Relaxed point defects in LaTmO3 (Pnma)

Each is one defect in a periodic cell, named by the atoms that it adds and removes. Nearby atoms may have rearranged, and its site needn't be the most stable one. Unless it was free, the lattice is the bulk crystal's, which may come from another functional.

One interstitial Tm atom (La16O48Tm17, charge +2, atomic moments summing to 0.9 μB), loosely relaxed in r2SCAN:
81
Lattice="0 0 11.656 -6.0173 -8.3924 5.828 6.0173 -8.3924 5.828" pbc="T T T"
La -0.342 -2.14 3.03
O 1.245 -3.611 4.107
O -1.759 -3.75 4.699
O 0.087 -6.294 5.237
La 2.976 -6.299 5.743
Tm 0.107 -4.077 5.87
Tm 5.769 -8.549 5.994
La -2.114 -6.305 6.144
O 0.326 -2.042 6.588
O -4.181 -7.788 6.792
O 1.882 -7.907 7.017
O 1.885 -4.68 7.013
O -1.104 -7.859 7.642
O -1.107 -4.732 7.636
O -2.655 -10.457 7.998
O 5.01 -8.226 7.966
O 3.244 -10.567 8.071
Tm -3.038 -8.383 8.708
La 0.408 -6.295 8.674
La -0.296 -10.603 8.835
Tm 3.006 -8.471 8.802
La -0.299 -1.998 8.843
O -3.374 -6.293 9.366
O 2.737 -6.296 9.445
O 1.06 -12.537 9.929
O 1.191 -9.104 9.906
O -4.784 -8.995 9.892
O 1.197 -3.497 9.906
O -1.875 -11.986 10.513
O -1.85 -8.862 10.485
O -1.833 -3.702 10.465
O 4.151 -9.081 10.577
Tm 1.359 -14.682 10.897
O -0.243 -6.294 10.904
La 2.717 -10.613 11.575
La -3.322 -10.36 11.562
Tm 0.005 -8.399 11.628
Tm 5.961 -8.41 11.554
Tm 0.003 -4.191 11.628
La -2.688 -6.306 11.657
O -0.629 -14.682 11.76
Tm -0.25 -12.425 11.828
La 3.228 -6.293 11.778
O 0.302 -10.454 12.387
O 0.299 -2.132 12.379
O 1.841 -13.183 12.617
O -4.213 -7.814 12.755
O 1.748 -7.822 12.82
O 1.753 -4.75 12.821
O 4.74 -7.872 13.324
O -1.214 -7.839 13.382
O -1.221 -4.758 13.369
O -1.002 -12.756 13.797
O 3.361 -10.518 13.819
O -2.773 -10.416 13.905
La 0.224 -14.689 14.404
Tm 2.978 -12.596 14.532
Tm 2.964 -8.434 14.522
La 0.248 -6.294 14.451
Tm -2.993 -4.255 14.547
Tm 2.964 -4.153 14.53
Tm -3.008 -12.513 14.627
Tm -2.997 -8.336 14.554
La -0.341 -10.448 14.69
O 2.7 -6.292 15.131
O -3.018 -6.295 15.355
O 1.241 -11.981 15.724
O -4.968 -8.436 15.75
O 1.241 -8.969 15.757
O 4.141 -8.989 16.336
O -1.866 -11.91 16.408
O -1.764 -8.842 16.365
O -0.36 -14.686 16.759
Tm -0.047 -12.574 17.38
La 2.698 -10.608 17.386
La -3.298 -10.374 17.407
Tm 0.111 -8.511 17.528
O 0.327 -10.548 18.24
O 1.808 -13.172 18.579
O -1.268 -13.09 19.161
La 0.227 -14.687 19.871

O in place of one La atom (La15O49Tm16, charge -1), loosely relaxed in r2SCAN:
80
Lattice="0 0 11.656 -6.0173 -8.3924 5.828 6.0173 -8.3924 5.828" pbc="T T T"
La -0.296 -2.176 3.001
O 1.21 -3.749 4.069
O -1.787 -3.654 4.624
O -0.341 -6.298 5.129
Tm 0.024 -0.188 5.826
Tm -0.002 -8.388 5.852
La -2.711 -6.31 5.891
Tm -0.006 -4.22 5.852
La 3.301 -6.3 5.97
O 0.34 -2.156 6.588
O -4.011 -8.068 6.756
O 1.726 -7.787 7.052
O 1.728 -4.805 7.06
O 4.565 -7.938 7.32
O -1.197 -7.879 7.626
O -1.195 -4.731 7.623
O -2.713 -10.494 8.019
O 3.302 -10.512 8.031
La 0.248 -6.301 8.649
Tm -3.129 -8.342 8.741
La -0.324 -10.46 8.833
Tm 3.028 -8.385 8.753
La -0.31 -2.195 8.892
O -3.155 -6.293 9.484
O 2.708 -6.308 9.535
O 1.15 -12.073 9.798
O 1.208 -8.973 9.912
O 1.227 -3.665 9.942
O -4.75 -9.167 9.97
O -1.728 -12.005 10.402
O 4.262 -9.006 10.466
O -1.827 -8.932 10.506
O -1.805 -3.681 10.495
O -0.267 -14.698 10.868
O -0.266 -6.312 10.985
La -3.218 -10.56 11.544
La 2.702 -10.574 11.564
Tm 0.001 -8.413 11.643
Tm 0.033 -16.726 11.672
Tm 0.041 -12.662 11.668
La -2.666 -6.301 11.718
Tm 0.008 -4.213 11.669
La 3.237 -6.312 11.815
O 0.295 -10.505 12.365
O 0.283 -2.11 12.372
O 2.016 -12.921 12.575
O -4.23 -7.805 12.766
O 1.816 -7.85 12.798
O 1.791 -4.792 12.833
O -1.452 -13.056 13.142
O 4.792 -7.764 13.293
O -1.175 -4.762 13.442
O -1.158 -7.903 13.458
O -2.724 -10.48 13.85
O 3.352 -10.488 13.819
Tm -3.055 -8.389 14.544
Tm 3.047 -8.404 14.548
La 0.322 -6.322 14.519
Tm -2.977 -12.618 14.585
Tm 2.901 -12.647 14.554
La -0.316 -10.372 14.639
O 2.769 -6.303 15.24
O -3.347 -6.299 15.255
O -0.267 -14.117 15.671
O -4.847 -8.973 15.665
O 1.189 -8.797 15.691
O 1.328 -11.731 15.776
O 4.284 -9.01 16.229
O -1.769 -11.92 16.286
O -1.806 -8.913 16.291
O -0.216 -14.737 16.874
Tm 0.045 -12.476 17.394
La 2.793 -10.462 17.379
La -3.323 -10.403 17.399
O 0.333 -10.467 18.194
O 1.824 -13.146 18.555
O -1.218 -13.141 19.119
La 0.273 -14.641 20.246
Tm -2.984 -12.592 20.378
Tm 2.987 -12.602 20.365

O in place of one La atom (La15O49Tm16, charge -3), loosely relaxed in r2SCAN:
80
Lattice="0 0 11.656 -6.0173 -8.3924 5.828 6.0173 -8.3924 5.828" pbc="T T T"
Tm 3.011 -4.199 2.919
La -0.342 -2.126 3.05
O 1.143 -3.76 4.03
O -1.789 -3.579 4.626
O -0.412 -6.3 5.094
Tm -0.034 -8.397 5.842
Tm -0.034 -4.202 5.846
La -2.789 -6.299 5.983
La 3.317 -6.304 6.031
O 0.311 -2.129 6.532
O -3.999 -8.216 6.654
O 1.684 -7.791 7.044
O 1.675 -4.819 7.054
O 4.549 -7.928 7.357
O -1.253 -7.86 7.573
O -1.258 -4.743 7.569
O -2.759 -10.498 8.031
O 3.27 -10.511 8.065
O -3.765 -6.296 8.547
Tm -3.121 -8.413 8.707
Tm 2.981 -8.379 8.743
La 0.159 -6.3 8.661
Tm 2.979 -4.222 8.741
Tm 2.954 -12.575 8.786
La -0.355 -10.526 8.824
La -0.354 -2.071 8.821
O 2.596 -6.301 9.475
O -2.652 -6.295 9.56
O 1.13 -12.036 9.84
O 1.167 -8.983 9.916
O 1.175 -3.608 9.924
O -4.755 -9.12 9.969
O -1.802 -11.977 10.46
O -1.815 -8.97 10.487
O 4.216 -8.922 10.488
O -1.812 -3.618 10.485
O -0.262 -14.689 10.901
O -0.291 -6.296 11.026
La -3.263 -10.492 11.586
La 2.656 -10.52 11.579
Tm -6.009 -8.388 11.621
Tm -0.021 -16.75 11.69
Tm -0.024 -12.63 11.69
Tm -0.006 -8.418 11.655
La 3.283 -6.298 11.672
Tm -0.009 -4.178 11.654
La -2.641 -6.305 11.957
O 0.233 -10.483 12.415
O 0.229 -2.111 12.412
O 2.017 -12.767 12.484
O -4.145 -7.894 12.771
O 1.837 -7.863 12.776
O 1.839 -4.722 12.778
O -1.475 -13.061 13.179
O -1.209 -7.825 13.447
O -1.211 -4.768 13.445
O 4.912 -8.042 13.541
O -2.745 -10.482 13.894
O 3.262 -10.488 13.857
Tm 2.899 -12.573 14.537
La 0.324 -6.295 14.521
Tm -3.062 -8.418 14.615
Tm 3.008 -8.395 14.569
La -0.341 -10.479 14.707
O -3.363 -6.3 15.255
O 2.735 -6.298 15.257
O -4.892 -8.95 15.663
O 1.139 -8.841 15.679
O 1.263 -11.874 15.799
O -1.808 -12.084 16.324
O -1.786 -9.03 16.281
O 4.21 -9.005 16.291
O -0.401 -14.692 17.261
Tm 0.012 -12.604 17.45
La -3.364 -10.463 17.409
La 2.751 -10.487 17.414
O 0.307 -10.473 18.188
O 1.866 -13.111 18.606
O -1.112 -12.956 19.363
La 0.247 -14.693 20.227

O in place of one La atom (La15O49Tm16, charge -5), relaxed in r2SCAN:
80
Lattice="0 0 11.656 -6.0173 -8.3924 5.828 6.0173 -8.3924 5.828" pbc="T T T"
La -0.353 -2.095 3.071
O 1.153 -3.708 4.066
O -1.779 -3.536 4.586
O -0.428 -6.293 5.06
Tm -0.06 -8.363 5.846
Tm -0.061 -4.223 5.849
La -2.931 -6.293 5.947
La 3.326 -6.291 6.061
O -3.929 -8.377 6.523
O 0.232 -2.118 6.513
O 1.682 -7.792 7.017
O 1.675 -4.798 7.025
O 4.555 -7.917 7.361
O -1.251 -7.878 7.6
O -1.251 -4.7 7.607
O -4.077 -6.292 7.924
O 3.246 -10.497 8.02
O -2.771 -10.47 8.129
Tm 2.948 -8.384 8.716
Tm -3.201 -8.114 8.697
Tm -3.202 -4.471 8.701
Tm 2.948 -4.205 8.716
Tm -3.008 -12.578 8.787
Tm 2.921 -12.543 8.77
La -0.425 -10.461 8.824
La 0.039 -6.291 8.796
La -0.425 -2.133 8.826
O 2.596 -6.296 9.451
O 1.052 -12.064 9.759
O -2.4 -6.293 9.753
O -4.785 -9.035 9.948
O 1.147 -8.953 9.92
O 1.152 -3.634 9.928
O -1.798 -11.96 10.493
O -1.818 -8.92 10.538
O 4.212 -8.896 10.458
O -1.815 -3.667 10.538
O -0.232 -14.688 10.904
O -0.049 -6.295 11.209
La -3.315 -10.43 11.515
Tm 0.003 -16.759 11.695
Tm 0.004 -12.614 11.695
La 2.714 -10.486 11.683
Tm -0.003 -8.446 11.697
La 3.214 -6.293 11.668
Tm -0.003 -4.145 11.7
La -2.561 -6.294 11.922
O 2.085 -12.6 12.355
O 0.235 -10.49 12.435
O 0.232 -2.099 12.438
O -4.144 -7.91 12.728
O 1.877 -7.927 12.798
O 1.87 -4.668 12.807
O -1.461 -13.067 13.19
O 4.87 -8.018 13.531
O -1.179 -7.864 13.5
O -1.179 -4.729 13.502
O -2.77 -10.483 13.841
O 3.249 -10.505 13.958
La 0.308 -6.3 14.511
Tm -3.098 -8.44 14.597
Tm 3.012 -8.401 14.615
La -0.353 -10.486 14.723
O -3.416 -6.296 15.179
O 2.721 -6.294 15.289
O -4.962 -8.927 15.593
O 1.145 -8.868 15.711
O 1.235 -11.941 15.777
O -1.781 -9.054 16.242
O -1.802 -12.083 16.283
O 4.216 -9.021 16.324
O -0.464 -14.684 17.252
La 2.709 -10.554 17.35
Tm -0.011 -16.754 17.456
Tm -0.009 -12.615 17.454
La -3.308 -10.494 17.506
O 0.234 -10.466 18.166
O 1.872 -13.07 18.558
O -1.149 -12.956 19.356
La 0.238 -14.681 20.243

O in place of one La atom (La15O49Tm16, charge -2, atomic moments summing to 0.8 μB), loosely relaxed in r2SCAN:
80
Lattice="0 0 11.656 -6.0173 -8.3924 5.828 6.0173 -8.3924 5.828" pbc="T T T"
La -0.302 -2.179 3.004
O 1.21 -3.756 4.074
O -1.788 -3.653 4.635
O -0.35 -6.297 5.129
Tm 0.03 -0.179 5.833
Tm -0.014 -8.389 5.858
La -2.719 -6.306 5.91
Tm -0.011 -4.218 5.863
La 3.303 -6.307 5.992
O 0.35 -2.154 6.59
O -4.026 -8.063 6.761
O 1.705 -7.798 7.065
O 1.701 -4.829 7.076
O 4.531 -7.965 7.287
O -1.214 -7.867 7.62
O -1.206 -4.73 7.628
O -2.717 -10.486 8.012
O 3.302 -10.525 8.056
La 0.256 -6.3 8.648
Tm -3.134 -8.339 8.739
La -0.32 -10.465 8.832
Tm 3.036 -8.378 8.751
La -0.314 -2.19 8.895
O -3.156 -6.287 9.486
O 2.707 -6.308 9.532
O 1.152 -12.071 9.804
O 1.204 -8.98 9.918
O 1.222 -3.661 9.942
O -4.748 -9.171 9.974
O -1.719 -11.972 10.374
O 4.265 -9 10.471
O -1.834 -8.921 10.513
O -1.807 -3.671 10.502
O -0.274 -14.697 10.863
O -0.276 -6.307 10.99
La -3.206 -10.561 11.553
La 2.69 -10.569 11.553
Tm 0.019 -16.729 11.676
Tm 0.023 -12.661 11.678
Tm 0.002 -8.404 11.651
La -2.676 -6.302 11.715
Tm 0.007 -4.215 11.675
La 3.258 -6.299 11.802
O 0.277 -10.501 12.363
O 0.27 -2.112 12.377
O 2.002 -12.916 12.582
O 1.824 -7.853 12.781
O -4.225 -7.801 12.777
O 1.803 -4.773 12.818
O -1.489 -13.05 13.104
O 4.798 -7.753 13.296
O -1.157 -7.9 13.467
O -1.165 -4.755 13.458
O 3.347 -10.483 13.802
O -2.728 -10.475 13.861
Tm -3.058 -8.391 14.548
Tm 3.044 -8.402 14.539
La 0.335 -6.328 14.527
Tm -2.972 -12.622 14.577
Tm 2.892 -12.633 14.558
La -0.317 -10.377 14.644
O 2.775 -6.297 15.233
O -3.345 -6.302 15.268
O -0.121 -14.228 15.599
O -4.839 -8.986 15.675
O 1.17 -8.76 15.676
O 1.332 -11.708 15.783
O 4.291 -9.028 16.2
O -1.764 -11.95 16.283
O -1.81 -8.923 16.3
O -0.186 -14.738 16.858
Tm 0.048 -12.484 17.377
La -3.323 -10.416 17.392
La 2.808 -10.449 17.404
O 0.328 -10.474 18.188
O 1.837 -13.135 18.556
O -1.198 -13.128 19.13
La 0.271 -14.639 20.245
Tm -2.984 -12.588 20.372
Tm 2.988 -12.607 20.373

O in place of one La atom (La15O49Tm16, charge -4, atomic moments summing to 0.9 μB), loosely relaxed in r2SCAN:
80
Lattice="0 0 11.656 -6.0173 -8.3924 5.828 6.0173 -8.3924 5.828" pbc="T T T"
La -0.338 -2.109 3.057
O 1.157 -3.729 4.044
O -1.779 -3.563 4.604
O -0.427 -6.3 5.071
Tm -0.035 -8.382 5.839
Tm -0.034 -4.217 5.839
La -2.83 -6.295 5.964
La 3.333 -6.295 6.049
O 0.276 -2.128 6.519
O -3.965 -8.27 6.593
O 1.7 -7.801 7.017
O 1.686 -4.808 7.033
O 4.571 -7.924 7.371
O -1.247 -7.872 7.575
O -1.249 -4.724 7.573
O 3.268 -10.508 8.036
O -2.764 -10.472 8.086
O -4.029 -6.298 8.246
Tm 2.966 -8.392 8.724
Tm -3.152 -8.256 8.721
La 0.092 -6.3 8.738
Tm 2.966 -4.207 8.722
Tm -2.998 -12.584 8.768
Tm 2.945 -12.565 8.772
La -0.384 -10.495 8.816
La -0.384 -2.102 8.817
O 2.599 -6.301 9.441
O -2.484 -6.298 9.675
O 1.113 -12.031 9.81
O 1.16 -8.963 9.916
O 1.164 -3.632 9.921
O -4.77 -9.079 9.966
O -1.798 -11.964 10.484
O -1.816 -8.942 10.513
O 4.206 -8.905 10.484
O -1.81 -3.65 10.506
O -0.242 -14.691 10.906
O -0.12 -6.298 11.133
La -3.297 -10.464 11.545
La 2.688 -10.529 11.634
La 3.224 -6.293 11.649
Tm -0.007 -16.76 11.685
Tm -0.008 -12.622 11.685
Tm 0.003 -8.438 11.677
Tm -0.001 -4.158 11.678
La -2.587 -6.299 11.912
O 2.048 -12.717 12.426
O 0.248 -10.492 12.427
O 0.246 -2.103 12.426
O -4.141 -7.895 12.75
O 1.865 -7.899 12.792
O 1.861 -4.695 12.797
O -1.446 -13.068 13.198
O -1.183 -7.848 13.474
O -1.184 -4.752 13.473
O 4.92 -8.066 13.564
O -2.748 -10.482 13.862
O 3.255 -10.515 13.913
La 0.326 -6.3 14.505
Tm 2.867 -12.732 14.552
Tm -3.071 -8.427 14.602
Tm 3.02 -8.405 14.593
La -0.339 -10.489 14.714
O -3.385 -6.301 15.24
O 2.743 -6.3 15.272
O -4.904 -8.962 15.639
O 1.152 -8.865 15.693
O 1.249 -11.908 15.795
O -1.812 -12.096 16.312
O -1.779 -9.042 16.262
O 4.211 -9.019 16.318
O -0.453 -14.691 17.3
La 2.725 -10.53 17.377
Tm -0.004 -16.772 17.458
Tm -0.001 -12.611 17.458
La -3.333 -10.465 17.462
O 0.276 -10.471 18.172
O 1.87 -13.104 18.583
O -1.102 -12.927 19.387
La 0.249 -14.69 20.227

O in place of one Tm atom (La16O49Tm15, charge +1), loosely relaxed in r2SCAN:
80
Lattice="0 0 11.656 -6.0173 -8.3924 5.828 6.0173 -8.3924 5.828" pbc="T T T"
La -0.273 -1.957 2.803
O 1.167 -3.6 4.02
O -1.896 -3.573 4.713
O -0.251 -6.237 5.172
Tm -0.073 -4.115 5.769
Tm 0.023 -8.352 5.895
La -2.714 -6.352 5.915
La 3.144 -6.172 5.937
O 0.301 -2.038 6.534
O -3.974 -7.953 6.969
O 1.798 -7.744 7.042
O 1.797 -4.599 6.951
O -1.235 -4.651 7.573
O -1.114 -7.82 7.669
O 4.86 -8.061 7.81
O 3.258 -10.488 8.045
O -2.676 -10.499 8.071
La 0.274 -6.153 8.64
Tm 3.013 -12.559 8.784
La -0.291 -10.596 8.798
Tm -2.907 -8.395 8.807
Tm 2.932 -8.394 8.778
La -0.233 -2.1 8.819
O -3.289 -6.283 9.449
O 2.651 -6.274 9.465
O 1.043 -12.301 9.846
O 1.1 -3.782 9.781
O -4.828 -8.863 9.855
O 1.232 -9.129 9.967
O -1.764 -9.125 10.537
O -1.874 -12.274 10.573
O 4.108 -8.775 10.631
O -1.887 -3.744 10.574
O -0.482 -15.106 10.901
O -0.345 -6.377 10.923
La -3.334 -10.6 11.524
Tm -5.98 -8.353 11.632
Tm -0.023 -8.431 11.633
La 2.76 -10.387 11.658
La 3.315 -6.356 11.707
La -2.721 -6.152 11.704
Tm 0.034 -4.267 11.653
Tm -0.009 -12.504 11.759
O 0.346 -2.272 12.336
O 0.345 -10.547 12.439
O 1.735 -13.265 12.835
O 1.894 -7.996 12.765
O -4.206 -7.688 12.785
O 1.759 -4.94 12.839
O -1.273 -13.336 13.341
O -1.237 -4.779 13.415
O -1.06 -7.936 13.492
O 4.87 -7.81 13.465
O -2.667 -10.48 13.8
O 3.372 -10.432 14.013
La 0.345 -14.874 14.357
Tm -2.967 -8.35 14.483
Tm 3.009 -8.314 14.533
La 0.266 -6.255 14.519
Tm 2.97 -4.204 14.507
Tm -2.97 -12.554 14.612
Tm 2.961 -12.581 14.568
La -0.294 -10.348 14.758
O -3.296 -6.291 15.246
O 2.655 -6.286 15.283
O -4.736 -8.999 15.564
O 1.2 -11.929 15.735
O 1.329 -8.913 15.837
O -1.818 -11.852 16.294
O -1.787 -8.773 16.326
O 4.411 -8.676 16.449
O -0.313 -14.647 16.722
O 5.523 -8.065 17.047
Tm -0.083 -12.554 17.406
La 2.664 -10.599 17.441
La -3.501 -10.135 17.443
O 0.335 -10.458 18.193
O 1.811 -13.004 18.588
O -1.186 -13.113 19.231
La 0.383 -14.618 20.171

O in place of one Tm atom (La16O49Tm15, charge -1), loosely relaxed in r2SCAN:
80
Lattice="0 0 11.656 -6.0173 -8.3924 5.828 6.0173 -8.3924 5.828" pbc="T T T"
La -0.243 -1.971 2.804
O 1.179 -3.646 4.041
O -1.9 -3.608 4.723
O -0.226 -6.236 5.192
O 5.137 -7.833 5.588
La 3.141 -6.149 5.845
Tm -0.066 -4.102 5.8
Tm 0.048 -8.348 5.893
La -2.7 -6.339 5.887
O 0.284 -2.036 6.559
O -3.931 -7.943 6.965
O 1.875 -7.782 7.014
O 1.792 -4.597 6.965
O -1.249 -4.713 7.561
O -1.054 -7.87 7.705
O 3.27 -10.483 8.038
O -2.68 -10.49 8.054
O 5.008 -8.183 8.192
La 0.317 -6.168 8.62
Tm 3.015 -12.549 8.769
La -0.294 -10.575 8.795
Tm -2.896 -8.387 8.803
Tm 2.983 -8.391 8.809
La -0.214 -2.031 8.889
O -3.291 -6.283 9.468
O 2.665 -6.273 9.475
O 1.041 -12.295 9.824
O 1.111 -3.777 9.782
O -4.729 -8.943 9.947
O 1.233 -9.137 9.95
O -1.898 -12.242 10.543
O -1.733 -9.144 10.505
O -1.884 -3.734 10.579
O -0.561 -14.934 10.763
O 4.014 -8.744 10.789
O -0.341 -6.38 10.888
La -3.346 -10.576 11.498
Tm -6 -8.368 11.63
Tm -0.015 -8.436 11.621
Tm 0.047 -4.273 11.638
Tm -0.037 -12.56 11.724
La 2.721 -10.413 11.669
La 3.322 -6.402 11.73
La -2.717 -6.17 11.738
O 0.314 -10.578 12.413
O 0.402 -2.312 12.359
O 1.755 -13.237 12.805
O 1.852 -8.004 12.78
O -4.227 -7.688 12.795
O 1.742 -4.972 12.833
O -1.274 -13.364 13.335
O -1.107 -7.884 13.423
O -1.241 -4.786 13.397
O 4.864 -7.797 13.456
O -2.619 -10.491 13.759
O 3.347 -10.443 14.002
La 0.34 -14.88 14.369
Tm -2.981 -8.37 14.48
Tm 3.011 -8.33 14.542
La 0.253 -6.279 14.511
Tm 2.96 -4.188 14.47
Tm 2.983 -12.589 14.57
Tm -2.968 -12.544 14.598
La -0.297 -10.361 14.738
O -3.27 -6.28 15.23
O 2.623 -6.28 15.218
O -4.685 -9.049 15.558
O 1.217 -11.927 15.73
O 1.278 -8.898 15.796
O -1.773 -11.828 16.251
O -1.765 -8.736 16.314
O 4.338 -8.704 16.361
O -0.297 -14.649 16.726
Tm -0.076 -12.555 17.396
La 2.687 -10.548 17.426
La -3.516 -10.083 17.408
O 0.356 -10.46 18.181
O 1.827 -12.995 18.572
O -1.193 -13.11 19.21
La 0.379 -14.639 20.182

O in place of one Tm atom (La16O49Tm15, charge -3), loosely relaxed in r2SCAN:
80
Lattice="0 0 11.656 -6.0173 -8.3924 5.828 6.0173 -8.3924 5.828" pbc="T T T"
La -0.172 -2.294 2.819
O 1.23 -3.822 4.044
O -1.788 -3.685 4.67
O -0.251 -6.329 5.146
La 3.372 -6.47 5.764
La -2.711 -6.359 5.837
Tm 0.016 -0.053 5.774
Tm 0.02 -4.21 5.869
O 0.301 -2.13 6.589
O -3.917 -7.961 6.873
O 1.88 -4.808 6.941
O 1.851 -7.942 6.964
O 4.643 -7.516 7.437
O -1.212 -4.912 7.544
O -1.061 -8.066 7.69
O -2.751 -10.53 7.964
O 3.395 -10.445 8.095
O 5.355 -8.278 8.476
La 0.365 -6.411 8.559
Tm -2.944 -4.223 8.69
La -0.316 -10.401 8.78
Tm -3.029 -8.433 8.751
Tm 3.093 -8.379 8.804
Tm 2.989 -4.167 8.75
La -0.331 -1.884 8.975
O -3.325 -6.337 9.406
O 2.708 -6.255 9.481
O 1.174 -8.86 9.812
O 1.19 -3.551 9.832
O 1.244 -11.921 9.88
O -4.713 -9.19 9.985
O -1.771 -11.939 10.39
O -1.797 -9 10.494
O -1.835 -3.693 10.497
O 3.976 -8.763 10.805
O -0.341 -6.318 10.81
O -0.431 -14.48 10.873
La -3.312 -10.546 11.52
La 2.705 -10.53 11.541
Tm -0.015 -12.519 11.596
Tm -0.008 -8.373 11.619
Tm 0.059 -4.266 11.555
La -2.717 -6.222 11.699
La 3.353 -6.381 11.754
O 0.313 -2.264 12.304
O 0.339 -10.437 12.355
O 1.837 -13.145 12.731
O -4.156 -7.828 12.663
O 1.765 -7.82 12.777
O 1.776 -4.874 12.81
O -1.209 -7.684 13.305
O -1.137 -4.668 13.42
O -1.094 -12.899 13.482
O 4.881 -7.995 13.48
O 3.283 -10.552 13.819
O -2.659 -10.455 13.81
La 0.349 -14.528 14.407
Tm -2.96 -8.364 14.436
Tm 2.925 -8.471 14.511
La 0.322 -6.259 14.474
La -0.32 -10.604 14.642
O 2.726 -6.35 15.18
O -3.317 -6.255 15.186
O -4.798 -8.8 15.481
O 1.146 -12.206 15.601
O 1.12 -8.971 15.645
O -1.802 -11.944 16.316
O 4.001 -8.943 16.288
O -1.848 -8.774 16.293
O -0.272 -14.711 16.729
La -3.554 -10.14 17.35
La 2.787 -10.487 17.448
Tm 0.008 -8.443 17.439
Tm -0.021 -12.607 17.473
O 0.348 -10.521 18.142
O 1.92 -12.984 18.519
O -1.176 -13.272 19.206
Tm -2.952 -12.61 20.306
Tm 2.997 -12.572 20.379
La 0.266 -14.89 20.465

O in place of one Tm atom (La16O49Tm15, charge -5), loosely relaxed in r2SCAN:
80
Lattice="0 0 11.656 -6.0173 -8.3924 5.828 6.0173 -8.3924 5.828" pbc="T T T"
La -0.274 -2.098 2.951
O 1.227 -3.609 4.121
O -1.825 -3.788 4.76
O -0.307 -6.28 5.25
Tm 0.038 -8.385 5.826
La 3.592 -6.535 5.888
Tm 0.047 -4.168 5.91
La -2.725 -6.202 5.976
O 0.386 -2.062 6.539
O 1.959 -8.058 6.878
O -3.917 -7.917 6.891
O 1.828 -4.811 7.056
O -1.015 -7.956 7.715
O 4.771 -7.695 7.731
O -1.137 -4.697 7.713
O -2.698 -10.472 8.008
O 3.345 -10.496 8.281
Tm -2.962 -8.373 8.741
La 0.313 -6.262 8.691
Tm -2.977 -12.566 8.756
La -0.311 -10.422 8.807
Tm 3.047 -8.32 8.776
Tm 2.992 -4.173 8.811
La -0.272 -1.956 8.873
O -3.278 -6.276 9.323
O 2.655 -6.254 9.536
O 1.205 -11.919 9.93
O -4.769 -8.951 9.851
O 1.151 -8.877 9.86
O 1.129 -3.588 9.911
O -1.751 -11.903 10.488
O -1.792 -8.907 10.54
O 4.267 -8.899 10.481
O -1.94 -4.178 10.808
O -0.224 -6.322 10.947
O -0.162 -14.402 11.31
La 2.723 -10.456 11.365
La -3.317 -10.423 11.572
La -2.692 -6.235 11.615
Tm 0.011 -12.377 11.745
Tm 0.037 -8.356 11.707
Tm 0.026 -4.248 11.722
La 3.347 -6.302 11.856
O 0.25 -2.217 12.417
O 0.335 -10.359 12.517
O -4.087 -7.931 12.656
O 1.861 -7.812 12.778
O 1.872 -13.023 12.859
O 1.804 -4.819 12.885
O 4.786 -7.833 13.289
O 3.47 -10.489 13.367
O -1.179 -7.709 13.39
O -1.1 -12.887 13.606
O -1.112 -4.664 13.597
O -2.7 -10.457 13.863
La 0.371 -14.659 14.271
Tm -2.958 -8.314 14.495
Tm 3.059 -12.33 14.64
Tm 3.017 -8.553 14.572
La 0.386 -6.309 14.578
Tm -3.031 -4.287 14.63
La -0.378 -10.523 14.782
O -3.391 -6.303 15.334
O 2.649 -6.23 15.26
O -4.765 -8.885 15.516
O 1.039 -8.74 15.568
O 1.136 -12.06 15.717
O 3.587 -10.354 15.705
O 4.511 -8.005 16.013
O -1.814 -8.861 16.32
O -1.885 -11.961 16.44
O -0.254 -14.665 16.675
Tm 0.042 -16.721 17.441
La -3.588 -10.134 17.397
Tm -0.052 -12.642 17.524
La 2.71 -10.704 17.642
O 0.291 -10.503 18.161
O 1.914 -12.946 18.568
O -1.18 -13.223 19.309
La 0.065 -15.069 20.823

O in place of one Tm atom (La16O49Tm15, charge -2, atomic moments summing to 0.9 μB), loosely relaxed in r2SCAN:
80
Lattice="0 0 11.656 -6.0173 -8.3924 5.828 6.0173 -8.3924 5.828" pbc="T T T"
La -0.215 -2.32 2.886
O 1.219 -3.841 4.034
O -1.797 -3.674 4.659
O -0.24 -6.323 5.155
La 3.287 -6.393 5.721
La -2.72 -6.358 5.85
Tm 0.006 -4.2 5.868
O 0.306 -2.124 6.579
O -3.941 -7.929 6.913
O 1.866 -7.921 6.939
O 1.875 -4.772 6.938
O 4.723 -7.529 7.431
O -1.203 -4.89 7.548
O -1.064 -8.035 7.688
O -2.732 -10.524 7.961
O 3.378 -10.455 8.068
O 5.352 -8.248 8.401
La 0.333 -6.377 8.575
Tm -2.918 -4.198 8.696
La -0.336 -10.438 8.773
Tm -3.018 -8.428 8.766
Tm 2.973 -8.434 8.781
La -0.318 -1.9 8.959
O -3.292 -6.317 9.419
O 2.729 -6.29 9.428
O 1.163 -8.898 9.811
O 1.188 -3.562 9.85
O 1.223 -11.933 9.894
O -4.719 -9.19 9.959
O -1.805 -12.008 10.407
O -1.779 -9.04 10.491
O -1.808 -3.665 10.49
O 4.076 -8.817 10.652
O -0.337 -6.321 10.825
O -0.46 -14.513 10.973
La -3.314 -10.554 11.53
La 2.705 -10.523 11.545
Tm -0.028 -12.513 11.621
Tm -5.969 -8.432 11.604
Tm -0.012 -8.384 11.624
Tm 0.056 -4.264 11.577
La 3.374 -6.367 11.724
La -2.71 -6.226 11.721
O 0.338 -10.44 12.371
O 0.302 -2.271 12.366
O 1.845 -13.123 12.743
O 1.835 -7.878 12.689
O -4.136 -7.838 12.662
O 1.786 -4.891 12.788
O -1.183 -7.713 13.333
O 4.867 -7.978 13.436
O -1.148 -4.691 13.433
O -1.089 -12.901 13.509
O -2.667 -10.457 13.82
O 3.307 -10.542 13.808
La 0.422 -14.453 14.429
Tm -2.965 -8.362 14.444
Tm 2.929 -8.469 14.489
La 0.317 -6.259 14.49
Tm -3.02 -12.559 14.594
La -0.333 -10.583 14.655
O 2.732 -6.346 15.142
O -3.355 -6.261 15.199
O -4.808 -8.802 15.491
O 1.16 -12.19 15.603
O 1.11 -8.938 15.626
O -1.812 -11.957 16.344
O 4.008 -8.916 16.271
O -1.859 -8.78 16.308
O -0.254 -14.704 16.71
La 2.791 -10.473 17.425
La -3.579 -10.143 17.366
Tm -0.002 -8.441 17.445
Tm -0.011 -12.602 17.493
O 0.357 -10.512 18.143
O 1.933 -12.98 18.504
O -1.158 -13.266 19.228
Tm -2.967 -12.604 20.274
Tm 2.965 -12.581 20.376
La 0.215 -14.934 20.537
